Relaxed point defects in Pb2BrCl3 (C2/m)

Each is one defect in a periodic cell, named by the atoms that it adds and removes. Nearby atoms may have rearranged, and its site needn't be the most stable one. Unless it was free, the lattice is the bulk crystal's, which may come from another functional.

One interstitial H atom (Br8Cl24HPb16, charge +1), loosely relaxed in r2SCAN+rVV10:
49
Lattice="-8.6334 -6.589 -0.3441 2.3805 -6.589 10.3375 -6.2529 4.3927 9.9934" pbc="T T T"
Pb -2.776 -2.222 0.989
Br -3.509 -4.258 3.078
Cl -6.36 -2.062 3.821
Cl -6.348 -6.589 4.035
Pb -9.114 -6.538 3.957
Pb -5.715 -4.178 5.489
Pb -5.733 0.135 5.621
Pb -5.801 -8.922 5.693
Cl -8.457 -4.275 5.849
Cl -0.031 -2.254 6.194
Br -2.708 0.361 6.572
Br -2.847 -4.818 6.689
Cl -5.498 -2.126 7.568
Cl -5.968 2.254 7.626
Cl -6.307 -6.791 7.916
Pb -2.762 -2.153 8.337
Pb -11.936 -4.388 8.519
H -7.323 -7.457 8.613
Pb -3.262 -6.546 9.102
Cl -9.201 -0.108 9.185
Cl -8.641 -8.321 9.446
Cl -0.543 -6.599 9.417
Cl -9.178 -4.598 9.496
Cl -3.566 -0.289 10.315
Cl -2.998 -4.002 10.522
Cl -12.074 -2.268 10.496
Cl -3.22 -8.799 10.874
Pb -9.269 -2.215 11.143
Pb -0.259 -4.384 11.351
Pb -9.692 -6.555 11.521
Cl -6.356 -10.944 12.435
Cl -6.926 -6.535 12.379
Cl -6.605 -2.221 12.385
Cl -6.438 2.223 12.422
Br -9.715 -9.148 13.198
Br -1.06 -6.515 13.208
Br -9.837 -4.167 13.384
Cl -12.529 -6.584 13.77
Cl -4.053 -4.405 14.084
Pb -6.78 -0.037 14.25
Pb -6.815 -8.736 14.385
Pb -6.823 -4.363 14.373
Pb -3.33 -2.245 15.976
Cl -6.083 -2.173 16.092
Cl -6.118 -6.557 16.171
Br -8.98 -8.689 16.899
Br -9.116 -4.35 17.028
Cl -12.3 -6.686 17.608
Pb -9.636 -6.605 18.974

One interstitial H atom (Br8Cl24HPb16, charge -1), loosely relaxed in r2SCAN+rVV10:
49
Lattice="-8.6334 -6.589 -0.3441 2.3805 -6.589 10.3375 -6.2529 4.3927 9.9934" pbc="T T T"
Pb -2.785 -2.375 1.127
Cl -0.118 -1.619 2.105
Br -3.451 -0.02 3.073
Br -3.163 -4.421 3.448
Pb -9.169 -6.588 4.049
Cl -6.378 -6.379 3.986
Cl -6.295 -2.313 4.019
Pb -5.748 -8.767 5.633
Cl 0.128 -2.443 5.687
Pb -5.636 -0.03 5.728
Pb -5.799 -4.388 5.978
Cl -8.668 -4.338 6.049
Br -2.69 -0.401 6.939
Br -2.824 -4.256 7.176
Cl -6.185 -10.936 7.527
Cl -5.559 2.186 7.639
Cl -5.955 -6.718 7.712
Cl -6.117 -2.108 7.82
Pb -11.374 -4.359 8.258
Pb -3.19 -6.682 8.939
Cl -9.42 0.067 9.02
Pb -3.498 -2.218 9.179
Cl -9.364 -8.514 9.548
Cl -0.384 -6.845 9.506
Cl -8.859 -4.638 9.658
Cl -11.791 -2.404 10.252
Cl -3.702 0.443 10.592
Cl -3.319 -8.781 10.921
Cl -3.191 -4.601 10.934
Pb -8.785 -1.916 11.063
H -7.487 -0.028 11.276
Pb -0.375 -4.47 11.386
Pb -9.7 -6.474 11.625
Cl -6.2 -2.696 12.066
Cl -6.407 -10.953 12.441
Cl -6.915 -6.642 12.456
Pb -6.362 0.057 13.131
Br -9.684 -9.262 13.255
Br -9.682 -3.907 13.273
Cl -12.025 -6.625 13.722
Cl -3.994 -4.479 14.284
Pb -6.754 -8.797 14.387
Pb -6.789 -4.366 14.39
Cl -6.23 -1.925 15.704
Pb -3.439 -2.185 16.009
Cl -6.02 -6.597 16.164
Br -9.084 -8.406 16.75
Br -9.022 -4.522 16.92
Pb -9.821 -6.607 19.036

One interstitial H atom (Br8Cl24HPb16, atomic moments summing to 0.6 μB), relaxed in r2SCAN+rVV10:
49
Lattice="-8.6334 -6.589 -0.3441 2.3805 -6.589 10.3375 -6.2529 4.3927 9.9934" pbc="T T T"
Pb -3.57 -2.145 1.553
Cl -0.733 -2.244 2.424
Br -3.498 -4.761 3.272
Cl -6.415 -6.602 3.847
Cl -6.23 -2.193 3.758
Pb -9.165 -6.697 4.034
Pb -5.648 -8.808 5.615
Pb -5.663 0.028 5.6
Pb -5.746 -4.4 5.673
Cl -8.439 -8.801 5.773
Cl -8.635 -4.384 5.823
Br -2.777 -4.059 6.746
Br -2.728 -0.351 6.727
Cl -5.55 -6.605 7.547
Cl -6.113 -10.974 7.597
Cl -6.048 -2.155 7.566
Cl -5.516 2.183 7.572
Pb -11.325 -4.395 8.061
Pb -2.729 -6.665 8.42
Pb -3.477 -2.174 8.969
Cl -9.292 -8.562 9.203
Cl -8.677 -4.613 9.375
Cl -9.472 0.315 9.519
Cl -0.198 -7.008 9.885
Cl -11.796 -2.561 10.169
Cl -3.707 -8.357 10.41
Cl -3.511 0.351 10.444
Cl -3.126 -4.653 10.583
H -5.102 -11.037 10.946
Pb -9.053 -2.176 10.99
Pb -0.437 -4.393 11.208
Pb -9.49 -6.551 11.257
Cl -6.288 -10.994 12.242
Cl -6.77 -6.553 12.426
Cl -6.473 -2.218 12.392
Br -9.723 -9.019 13.059
Br -9.786 -4.178 13.114
Br -1.076 -6.147 13.542
Cl -3.91 -0.044 14.112
Cl -4.07 -4.353 14.2
Pb -6.76 -0.035 14.302
Pb -6.788 -8.699 14.358
Pb -6.842 -4.374 14.365
Pb -3.372 -2.2 16.014
Cl -6.067 -6.625 16.159
Cl -6.281 -2.191 16.251
Br -9.056 -8.464 16.648
Br -9.004 -4.74 16.758
Pb -9.986 -6.61 19.226

Bi in place of one Pb atom (BiBr8Cl24Pb15, charge +1), relaxed in r2SCAN+rVV10:
48
Lattice="-8.6334 -6.589 -0.3441 2.3805 -6.589 10.3375 -6.2529 4.3927 9.9934" pbc="T T T"
Pb -2.75 -2.153 0.954
Br -3.602 -4.28 3.006
Br -3.474 -0.411 3.202
Cl -6.335 -6.569 3.894
Cl -6.439 -2.241 3.853
Pb -9.145 -6.579 3.987
Pb -5.712 -0.05 5.648
Pb -5.759 -8.784 5.684
Pb -5.786 -4.373 5.704
Cl -8.539 -8.778 5.817
Cl -8.541 -4.423 5.854
Br -2.736 -4.25 6.672
Br -2.707 0.078 6.869
Cl -5.965 -10.975 7.631
Cl -5.926 -2.135 7.608
Cl -5.971 2.162 7.639
Cl -5.778 -6.632 7.661
Pb -12.008 -4.411 8.523
Pb -3.026 -6.574 8.627
Pb -3.271 -2.215 8.831
Cl -9.092 -4.052 9.339
Cl -9.087 -0.363 9.298
Cl -9.142 -9.086 9.434
Cl -0.316 -6.258 9.802
Cl -3.719 -4.541 10.491
Cl -12.126 -2.18 10.488
Cl -3.183 -8.649 10.61
Cl -3.245 -0.025 10.744
Pb -9.057 -6.635 10.996
Bi -9.474 -2.184 11.236
Pb -1.055 -4.402 11.819
Cl -6.878 -2.152 12.142
Cl -6.909 -10.942 12.403
Cl -6.497 -6.664 12.397
Cl -6.463 2.205 12.371
Br -9.796 -4.474 13.063
Br -9.778 -8.399 13.223
Cl -3.871 -4.356 14.111
Pb -6.7 -4.455 14.24
Cl -4.071 -0.018 14.2
Pb -6.812 0.063 14.301
Pb -6.827 -8.787 14.376
Pb -3.409 -2.169 16.025
Cl -6.098 -6.512 16.133
Cl -6.21 -2.234 16.085
Br -8.971 -4.608 16.688
Br -9.024 -8.799 16.893
Pb -9.624 -6.567 18.826

Bi in place of one Pb atom (BiBr8Cl24Pb15, charge -1), loosely relaxed in r2SCAN+rVV10:
48
Lattice="-8.6334 -6.589 -0.3441 2.3805 -6.589 10.3375 -6.2529 4.3927 9.9934" pbc="T T T"
Pb -2.876 -2.234 1.053
Br -3.548 -4.566 2.888
Br -3.524 -0.162 3.142
Cl -6.426 -6.554 3.725
Cl -6.37 -2.247 3.81
Pb -9.184 -6.618 4.063
Pb -5.667 -8.754 5.622
Pb -5.705 -4.416 5.559
Pb -5.639 0.007 5.702
Cl -8.448 -8.745 5.822
Cl -8.459 -4.406 5.808
Br -2.708 -4.32 6.726
Br -2.697 0.114 6.921
Cl -5.874 -10.807 7.571
Cl -5.833 -6.572 7.586
Cl -5.878 -2.253 7.579
Cl -5.897 2.081 7.596
Pb -3.122 -6.632 8.7
Pb -3.223 -2.125 8.798
Pb -11.996 -3.981 9.037
Cl -9.057 -0.047 9.121
Cl -8.952 -4.453 9.177
Cl -9.048 -8.851 9.332
Cl -0.372 -6.473 9.664
Cl -13.883 -2.133 9.775
Cl -3.468 -4.452 10.604
Cl -3.312 -8.686 10.705
Bi -9.482 -2.25 10.702
Cl -3.348 -0.047 10.814
Pb -9.196 -6.593 11.15
Pb -0.743 -4.388 11.592
Cl -6.722 -10.896 12.447
Cl -6.528 -6.601 12.399
Cl -6.567 2.105 12.446
Cl -6.312 -2.201 12.512
Br -9.775 -4.202 12.946
Br -9.786 -8.68 13.282
Cl -3.904 -4.36 14.24
Pb -6.725 -4.332 14.297
Pb -6.742 -0.095 14.287
Cl -3.957 -0.015 14.279
Pb -6.748 -8.743 14.374
Cl -6.045 -6.568 16.128
Cl -6.133 -2.242 16.231
Pb -3.349 -2.222 16.151
Br -8.981 -4.559 16.807
Br -8.979 -8.813 17.062
Pb -9.712 -6.845 19.168

Bi in place of one Pb atom (BiBr8Cl24Pb15, atomic moments summing to 0.7 μB), relaxed in r2SCAN+rVV10:
48
Lattice="-8.6334 -6.589 -0.3441 2.3805 -6.589 10.3375 -6.2529 4.3927 9.9934" pbc="T T T"
Pb -2.737 -2.181 0.959
Br -3.436 -4.367 2.996
Br -3.457 -0.468 3.219
Cl -6.314 -6.549 3.779
Cl -6.422 -2.289 3.798
Pb -9.118 -6.614 4.001
Pb -5.685 -8.739 5.647
Pb -5.74 -4.394 5.634
Pb -5.695 -0.079 5.656
Cl -8.498 -4.451 5.83
Cl -8.442 -8.679 5.876
Br -2.718 -4.12 6.728
Br -2.727 -0.005 6.916
Cl -6.026 -10.92 7.558
Cl -5.987 -2.204 7.592
Cl -6.064 2.133 7.577
Cl -5.665 -6.591 7.651
Pb -2.894 -6.573 8.558
Pb -12.128 -4.35 8.589
Pb -3.372 -2.202 8.914
Cl -9.279 -4.114 9.204
Cl -9.259 -0.293 9.182
Cl -9.254 -9.12 9.486
Cl -0.269 -6.223 9.907
Cl -12.755 -2.156 10.191
Cl -3.74 -4.648 10.471
Cl -3.159 -8.585 10.591
Cl -3.233 0.024 10.827
Pb -9.059 -6.614 10.974
Bi -9.357 -2.195 11.092
Pb -1.152 -4.422 11.912
Cl -7.002 -10.946 12.409
Cl -6.479 -6.659 12.408
Cl -6.448 2.156 12.386
Cl -6.321 -2.136 12.556
Br -9.614 -4.395 13.017
Br -9.763 -8.351 13.223
Cl -3.753 -4.397 14.147
Cl -3.982 0.056 14.249
Pb -6.653 -4.385 14.254
Pb -6.744 0.017 14.332
Pb -6.816 -8.776 14.361
Pb -3.407 -2.151 16.046
Cl -6.063 -6.596 16.124
Cl -6.209 -2.225 16.226
Br -8.935 -4.619 16.653
Br -9.068 -8.813 16.879
Pb -9.718 -6.604 18.874

Bi in place of one Pb atom (BiBr8Cl24Pb15, charge -2, atomic moments summing to 0.7 μB), loosely relaxed in r2SCAN+rVV10:
48
Lattice="-8.6334 -6.589 -0.3441 2.3805 -6.589 10.3375 -6.2529 4.3927 9.9934" pbc="T T T"
Pb -3.477 -2.19 1.599
Cl -0.694 -2.145 2.506
Br -3.454 -4.719 3.241
Br -3.498 0.354 3.298
Cl -6.258 -2.202 3.717
Cl -6.442 -6.558 3.82
Pb -9.178 -6.585 4.176
Pb -5.586 -8.818 5.598
Pb -5.59 -4.398 5.578
Pb -5.707 0.059 5.7
Cl -8.376 -8.766 5.848
Cl -8.477 -4.302 5.871
Br -2.706 -4.019 6.844
Br -2.731 -0.085 6.994
Cl -5.474 -6.556 7.536
Cl -5.967 -2.206 7.571
Cl -5.871 2.142 7.576
Pb -2.729 -6.705 8.53
Pb -11.673 -3.994 8.664
Pb -3.422 -2.101 9.024
Cl -9.286 -8.584 9.373
Cl -8.83 -4.968 9.351
Cl -8.996 0.542 9.468
Bi -9.039 -2.222 9.735
Cl -0.183 -6.928 9.929
Cl -13.417 -2.277 9.852
Cl -3.587 -8.593 10.404
Cl -3.158 -4.71 10.586
Cl -3.667 0.292 10.721
Pb -0.403 -4.417 11.364
Pb -9.648 -6.543 11.492
Cl -6.827 -6.589 12.385
Cl -6.473 -10.997 12.455
Cl -6.374 -2.175 12.543
Br -9.795 -4.077 13.074
Br -9.797 -9.104 13.188
Cl -12.53 -6.613 13.84
Cl -4.118 -4.414 14.222
Pb -6.72 -8.791 14.3
Pb -6.924 -4.341 14.262
Pb -6.824 -0.023 14.282
Pb -3.503 -2.227 16.1
Cl -6.09 -6.698 16.172
Cl -6.382 -2.176 16.271
Br -9.161 -8.696 16.619
Br -8.946 -4.775 16.76
Cl -12.13 -6.556 17.574
Pb -9.42 -6.967 19.039

Bi in place of one Pb atom (BiBr8Cl24Pb15, charge -3), relaxed in r2SCAN+rVV10:
48
Lattice="-8.6334 -6.589 -0.3441 2.3805 -6.589 10.3375 -6.2529 4.3927 9.9934" pbc="T T T"
Pb -3.347 -2.754 1.561
Cl -0.574 -1.848 1.885
Cl -6.536 -6.64 3.633
Cl -6.308 -2.296 3.709
Pb -9.294 -6.754 3.952
Br -2.806 -2.82 4.705
Cl -8.226 -9.03 5.549
Pb -5.509 -8.716 5.484
Cl -8.493 -4.535 5.628
Pb -5.617 -4.544 5.608
Pb -5.914 -0.04 5.708
Br -2.948 -0.324 7.093
Cl -6.084 -6.688 7.474
Br -2.937 -4.586 7.57
Cl -6.132 -2.367 7.575
Cl -5.917 2.171 7.578
Pb -11.756 -4.422 8.484
Pb -3.65 -6.846 9.237
Cl -9.107 -4.955 9.157
Pb -3.809 -2.304 9.301
Cl -9.588 -8.681 9.359
Cl -8.664 0.237 9.402
Cl -0.905 -7.076 9.771
Cl -11.797 -2.037 9.967
Cl -3.581 -9.537 10.514
Cl -3.868 0.287 10.801
Cl -3.427 -4.66 11.089
Pb -9.569 -6.594 11.306
Pb -0.602 -4.634 11.309
Cl -6.835 -6.862 12.029
Cl -5.865 -2.311 11.994
Cl -6.6 -11.224 12.305
Br -9.775 -3.877 12.658
Br -9.791 -9.208 13.058
Pb -6.221 0.106 13.415
Bi -9.311 -1.003 13.505
Br -1.251 -6.301 13.573
Cl -11.874 -6.592 13.765
Pb -6.747 -8.914 14.104
Pb -7.18 -3.458 14.193
Cl -4.312 -4.436 14.428
Pb -3.232 -2.271 15.938
Cl -5.972 -1.557 15.89
Cl -6.317 -6.798 16.053
Br -8.922 -9.169 16.483
Br -8.857 -3.978 16.798
Cl -11.655 -6.513 17.42
Pb -8.746 -6.725 18.451

Bi in place of one Pb atom (BiBr8Cl24Pb15, charge -1), relaxed in HSE06:
48
Lattice="-8.6334 -6.589 -0.3441 2.3805 -6.589 10.3375 -6.2529 4.3927 9.9934" pbc="T T T"
Pb -2.804 -2.271 0.986
Br -3.531 -4.538 2.835
Br -3.506 -0.449 3.206
Cl -6.419 -6.538 3.698
Cl -6.429 -2.304 3.795
Pb -9.215 -6.636 4.059
Pb -5.724 -4.41 5.516
Pb -5.683 -8.745 5.557
Pb -5.619 0.003 5.745
Cl -8.45 -8.71 5.825
Cl -8.47 -4.466 5.806
Br -2.725 -4.174 6.614
Br -11.413 -2.26 6.805
Br -2.712 0.142 6.885
Cl -5.973 -10.787 7.545
Cl -5.648 -6.606 7.561
Cl -5.859 -2.208 7.565
Cl -5.965 2.088 7.576
Pb -2.935 -6.541 8.537
Pb -3.227 -2.086 8.768
Cl -9.218 -0.176 9.104
Cl -8.757 -4.454 9.213
Pb -11.898 -3.858 9.256
Cl -9.158 -9.107 9.531
Cl -0.349 -6.243 9.934
Cl -13.704 -1.953 9.905
Cl -3.708 -4.546 10.349
Cl -3.218 -8.523 10.585
Bi -9.409 -2.36 10.74
Cl -3.188 -0.09 10.842
Pb -9.076 -6.669 11.091
Pb -1.141 -4.416 11.89
Cl -6.467 -6.665 12.447
Cl -6.518 2.073 12.395
Cl -7.095 -10.911 12.484
Cl -6.279 -2.21 12.532
Br -9.649 -4.297 12.933
Br -9.747 -8.42 13.415
Pb -6.67 -4.379 14.249
Cl -3.775 -4.346 14.199
Pb -6.76 -0.095 14.235
Cl -4.015 -0.02 14.296
Pb -6.789 -8.751 14.416
Cl -6.029 -6.567 16.108
Cl -6.192 -2.271 16.233
Pb -3.388 -2.259 16.192
Br -8.991 -4.652 16.639
Pb -9.787 -6.587 18.961

Bi in place of one Pb atom (BiBr8Cl24Pb15, charge +1), relaxed in HSE06:
48
Lattice="-8.6334 -6.589 -0.3441 2.3805 -6.589 10.3375 -6.2529 4.3927 9.9934" pbc="T T T"
Pb -2.761 -2.146 0.975
Br -3.595 -4.289 2.997
Br -3.477 -0.405 3.209
Cl -6.341 -6.565 3.899
Cl -6.441 -2.25 3.871
Pb -9.145 -6.582 3.981
Pb -5.713 -0.048 5.645
Pb -5.762 -8.784 5.688
Pb -5.798 -4.375 5.712
Cl -8.542 -8.78 5.798
Cl -8.544 -4.428 5.846
Br -2.744 -4.243 6.66
Br -2.718 0.072 6.867
Cl -5.951 -10.974 7.642
Cl -5.91 -2.127 7.607
Cl -5.948 2.156 7.633
Cl -5.75 -6.639 7.658
Pb -11.999 -4.408 8.512
Pb -3.019 -6.565 8.624
Pb -3.267 -2.22 8.827
Cl -9.076 -0.364 9.325
Cl -9.088 -4.052 9.361
Cl -9.152 -9.081 9.466
Cl -0.328 -6.262 9.838
Cl -3.707 -4.541 10.465
Cl -12.111 -2.176 10.476
Cl -3.182 -8.649 10.586
Cl -3.249 -0.029 10.731
Pb -9.068 -6.642 11.015
Bi -9.458 -2.183 11.235
Pb -1.062 -4.406 11.825
Cl -6.888 -2.152 12.132
Cl -6.946 -10.941 12.417
Cl -6.499 -6.665 12.396
Cl -6.475 2.202 12.38
Br -9.78 -4.46 13.055
Br -9.785 -8.41 13.225
Cl -3.876 -4.351 14.113
Pb -6.694 -4.457 14.229
Cl -4.068 -0.015 14.217
Pb -6.807 0.063 14.301
Pb -6.827 -8.787 14.368
Pb -3.421 -2.169 16.032
Cl -6.097 -6.504 16.101
Cl -6.21 -2.239 16.072
Br -8.976 -4.6 16.683
Br -9.04 -8.797 16.882
Pb -9.607 -6.567 18.813

Bi in place of one Pb atom (BiBr8Cl24Pb15, atomic moments summing to 0.7 μB), relaxed in HSE06:
48
Lattice="-8.6334 -6.589 -0.3441 2.3805 -6.589 10.3375 -6.2529 4.3927 9.9934" pbc="T T T"
Pb -2.749 -2.172 0.979
Br -3.42 -4.379 2.989
Br -3.458 -0.468 3.226
Cl -6.316 -6.544 3.79
Cl -6.422 -2.295 3.813
Pb -9.113 -6.619 3.99
Pb -5.746 -4.389 5.642
Pb -5.687 -8.738 5.651
Pb -5.696 -0.081 5.657
Cl -8.496 -4.462 5.824
Cl -8.438 -8.668 5.862
Br -2.724 -4.116 6.709
Br -2.743 -0.008 6.918
Cl -6.025 -10.912 7.572
Cl -5.977 -2.203 7.598
Cl -6.052 2.122 7.572
Cl -5.642 -6.589 7.652
Pb -2.885 -6.564 8.552
Pb -12.124 -4.345 8.578
Pb -3.363 -2.209 8.902
Cl -9.266 -4.1 9.231
Cl -9.245 -0.305 9.211
Cl -9.259 -9.107 9.509
Cl -0.279 -6.237 9.935
Cl -12.777 -2.153 10.158
Cl -3.721 -4.647 10.442
Cl -3.155 -8.581 10.572
Cl -3.236 0.016 10.817
Pb -9.069 -6.622 10.993
Bi -9.369 -2.192 11.11
Pb -1.151 -4.428 11.908
Cl -7.024 -10.942 12.42
Cl -6.483 -6.657 12.4
Cl -6.458 2.145 12.389
Cl -6.349 -2.136 12.547
Br -9.586 -4.385 13.003
Br -9.766 -8.358 13.222
Pb -6.65 -4.384 14.244
Cl -3.763 -4.394 14.155
Pb -6.741 0.009 14.325
Cl -3.986 0.051 14.26
Pb -6.812 -8.769 14.356
Cl -6.055 -6.594 16.116
Pb -3.409 -2.151 16.056
Cl -6.198 -2.231 16.214
Br -8.943 -4.612 16.643
Br -9.083 -8.808 16.879
Pb -9.71 -6.603 18.865

Bi in place of one Pb atom (BiBr8Cl24Pb15, charge -2, atomic moments summing to 0.7 μB), relaxed in HSE06:
48
Lattice="-8.6334 -6.589 -0.3441 2.3805 -6.589 10.3375 -6.2529 4.3927 9.9934" pbc="T T T"
Pb -3.483 -2.193 1.608
Cl -0.712 -2.145 2.517
Br -3.464 -4.71 3.271
Br -3.495 0.361 3.309
Cl -6.263 -2.199 3.722
Cl -6.444 -6.557 3.833
Pb -9.172 -6.586 4.174
Pb -5.588 -8.828 5.6
Pb -5.585 -4.392 5.576
Pb -5.703 0.06 5.696
Cl -8.371 -8.762 5.834
Cl -8.47 -4.307 5.851
Br -2.708 -4.013 6.832
Br -2.736 -0.101 6.963
Cl -5.47 -6.56 7.519
Cl -5.937 -2.205 7.553
Cl -5.845 2.131 7.554
Pb -2.738 -6.714 8.527
Pb -11.656 -4 8.651
Pb -3.404 -2.092 8.998
Cl -9.291 -8.588 9.4
Cl -8.822 -4.959 9.381
Cl -9.001 0.533 9.488
Bi -9.043 -2.221 9.734
Cl -13.414 -2.286 9.841
Cl -0.191 -6.923 9.95
Cl -3.604 -8.585 10.404
Cl -3.151 -4.7 10.564
Cl -3.661 0.285 10.712
Pb -0.419 -4.411 11.389
Pb -9.657 -6.538 11.502
Cl -6.846 -6.587 12.395
Cl -6.495 -10.993 12.461
Cl -6.405 -2.184 12.554
Br -9.799 -4.092 13.102
Br -9.772 -9.1 13.202
Cl -4.114 -4.403 14.244
Cl -3.899 -0.036 14.207
Pb -6.715 -8.796 14.292
Pb -6.92 -4.336 14.258
Pb -6.832 -0.034 14.268
Cl -6.074 -6.7 16.142
Pb -3.509 -2.224 16.118
Cl -6.38 -2.175 16.263
Br -9.163 -8.692 16.611
Br -8.941 -4.762 16.732
Cl -12.128 -6.549 17.569
Pb -9.414 -6.966 19.026

Bi in place of one Pb atom (BiBr8Cl24Pb15, charge -3), relaxed in HSE06:
48
Lattice="-8.6334 -6.589 -0.3441 2.3805 -6.589 10.3375 -6.2529 4.3927 9.9934" pbc="T T T"
Pb -3.346 -2.775 1.575
Cl -0.603 -1.872 1.907
Cl -6.516 -6.639 3.649
Cl -6.315 -2.274 3.715
Pb -9.27 -6.758 3.949
Br -2.816 -2.825 4.708
Cl -8.221 -9.036 5.533
Pb -5.525 -8.737 5.488
Cl -8.477 -4.52 5.605
Pb -5.613 -4.537 5.597
Pb -5.931 -0.015 5.708
Br -2.965 -0.336 7.099
Cl -6.064 -6.676 7.459
Br -2.94 -4.583 7.568
Cl -6.126 -2.362 7.555
Cl -5.909 2.174 7.586
Pb -11.744 -4.431 8.491
Pb -3.627 -6.848 9.226
Cl -9.1 -4.944 9.173
Pb -3.799 -2.299 9.268
Cl -9.6 -8.679 9.372
Cl -8.681 0.204 9.447
Cl -0.905 -7.062 9.776
Cl -11.812 -2.036 9.933
Cl -3.565 -9.535 10.488
Cl -3.868 0.273 10.795
Cl -3.435 -4.658 11.087
Pb -9.561 -6.582 11.304
Pb -0.611 -4.635 11.336
Cl -6.866 -6.862 12.04
Cl -5.913 -2.321 11.96
Cl -6.605 -11.229 12.311
Br -9.75 -3.857 12.675
Br -9.765 -9.204 13.052
Pb -6.247 0.069 13.402
Bi -9.323 -0.999 13.531
Br -1.248 -6.308 13.576
Cl -11.871 -6.604 13.752
Pb -6.75 -8.91 14.103
Pb -7.179 -3.464 14.193
Cl -4.3 -4.411 14.437
Cl -5.969 -1.56 15.877
Cl -6.315 -6.791 16.045
Pb -3.233 -2.26 15.951
Br -8.912 -9.163 16.492
Br -8.863 -3.961 16.805
Cl -11.639 -6.517 17.419
Pb -8.734 -6.722 18.453

One Pb vacancy (Br10Cl30Pb19), relaxed in r2SCAN+rVV10:
59
Lattice="-6.2529 0 9.9934 -14.8863 10.9816 9.6492 -14.8863 -10.9816 9.6492" pbc="T T T"
Br -2.86 -0.017 2.7
Cl -5.81 -2.623 4.691
Cl -5.766 2.557 4.681
Pb -6.055 0.031 6.182
Cl -6.703 -1.932 8.189
Cl -6.675 1.9 8.197
Cl -9.42 4.41 8.707
Cl -9.394 -4.492 8.761
Cl -9.581 0.037 8.796
Pb -12.291 -4.356 8.922
Pb -12.308 -0.077 9
Pb -12.261 4.412 9.071
Pb -8.729 -2.106 10.739
Pb -8.747 2.087 10.746
Cl -11.723 -2.171 10.845
Cl -11.716 2.186 10.868
Cl -14.579 -0.062 10.969
Cl -14.56 4.519 11.025
Cl -14.512 -4.553 11.109
Cl -14.611 -8.903 11.325
Cl -14.603 8.819 11.297
Br -17.442 -2.195 12.331
Br -17.433 -6.607 12.435
Br -17.387 2.111 12.39
Br -17.607 6.651 12.455
Pb -14.404 2.234 12.919
Pb -14.554 -6.692 13.046
Pb -14.479 -2.254 12.989
Pb -14.69 6.662 13.161
Cl -20.616 0.669 14.006
Cl -20.665 -4.651 14.291
Cl -20.52 4.407 14.465
Cl -14.907 0.015 14.717
Cl -15.28 4.217 14.749
Cl -15.251 -4.35 14.765
Pb -21.117 -2.221 15.628
Pb -21.064 2.263 15.847
Pb -21.609 -6.572 16.183
Pb -21.646 6.642 16.262
Br -18.439 2.19 16.657
Br -18.204 -2.21 16.881
Br -18.679 -6.651 17.021
Br -18.71 6.627 17.048
Cl -21.599 0.253 17.452
Cl -21.43 -3.864 17.832
Cl -21.45 3.825 17.867
Cl -24.521 -2.243 18.484
Cl -24.566 2.28 18.551
Pb -27.36 -2.168 18.835
Pb -27.389 2.164 18.857
Pb -23.664 -4.363 20.189
Pb -23.755 0.018 20.18
Pb -23.813 4.372 20.372
Cl -26.493 -4.481 20.559
Cl -26.505 -0.023 20.632
Cl -26.6 4.405 20.656
Cl -29.99 -2.65 24.941
Cl -29.733 2.567 25.142
Br -33.145 -0.002 26.728

Tl in place of one Pb atom (Br8Cl24Pb15Tl, charge -1), relaxed in r2SCAN+rVV10:
48
Lattice="-8.6334 -6.589 -0.3441 2.3805 -6.589 10.3375 -6.2529 4.3927 9.9934" pbc="T T T"
Pb -2.937 -2.229 1.114
Br -3.511 0.031 3.146
Br -3.501 -4.038 3.39
Cl -6.261 -6.57 3.816
Pb -9.088 -6.608 3.912
Cl -6.413 -2.188 3.876
Pb -5.698 -8.802 5.676
Cl -8.514 -4.415 5.737
Pb -5.72 -4.371 5.683
Pb -5.735 0.002 5.674
Cl -8.486 -8.73 5.767
Br -2.715 -0.072 6.775
Br -2.707 -4.46 6.944
Cl -5.941 -10.966 7.6
Cl -5.96 -6.586 7.623
Cl -5.926 -2.2 7.617
Cl -5.947 2.171 7.599
Pb -11.886 -4.396 8.496
Pb -3.268 -2.182 8.864
Pb -3.35 -6.597 8.957
Cl -9.104 -8.818 9.21
Cl -9.145 -4.44 9.235
Cl -9.144 0.051 9.252
Cl -0.537 -6.561 9.583
Cl -12.574 -2.223 10.17
Cl -3.385 -8.838 10.811
Cl -3.409 -4.331 10.791
Cl -3.385 0 10.759
Pb -9.186 -6.561 11.09
Tl -9.591 -2.197 11.371
Pb -0.597 -4.385 11.474
Cl -6.563 -10.947 12.334
Cl -6.518 -6.591 12.351
Cl -6.517 2.154 12.357
Cl -6.613 -2.192 12.489
Br -9.797 -8.802 13.122
Br -9.737 -4.75 13.359
Cl -3.973 -4.404 14.215
Cl -4.01 -0.017 14.226
Pb -6.792 -8.766 14.299
Pb -6.779 -4.37 14.322
Pb -6.792 -0.022 14.323
Pb -3.352 -2.202 16.008
Cl -6.139 -6.617 16.131
Cl -6.113 -2.205 16.165
Br -8.955 -8.788 16.805
Br -8.969 -4.272 16.899
Pb -9.503 -6.609 18.866
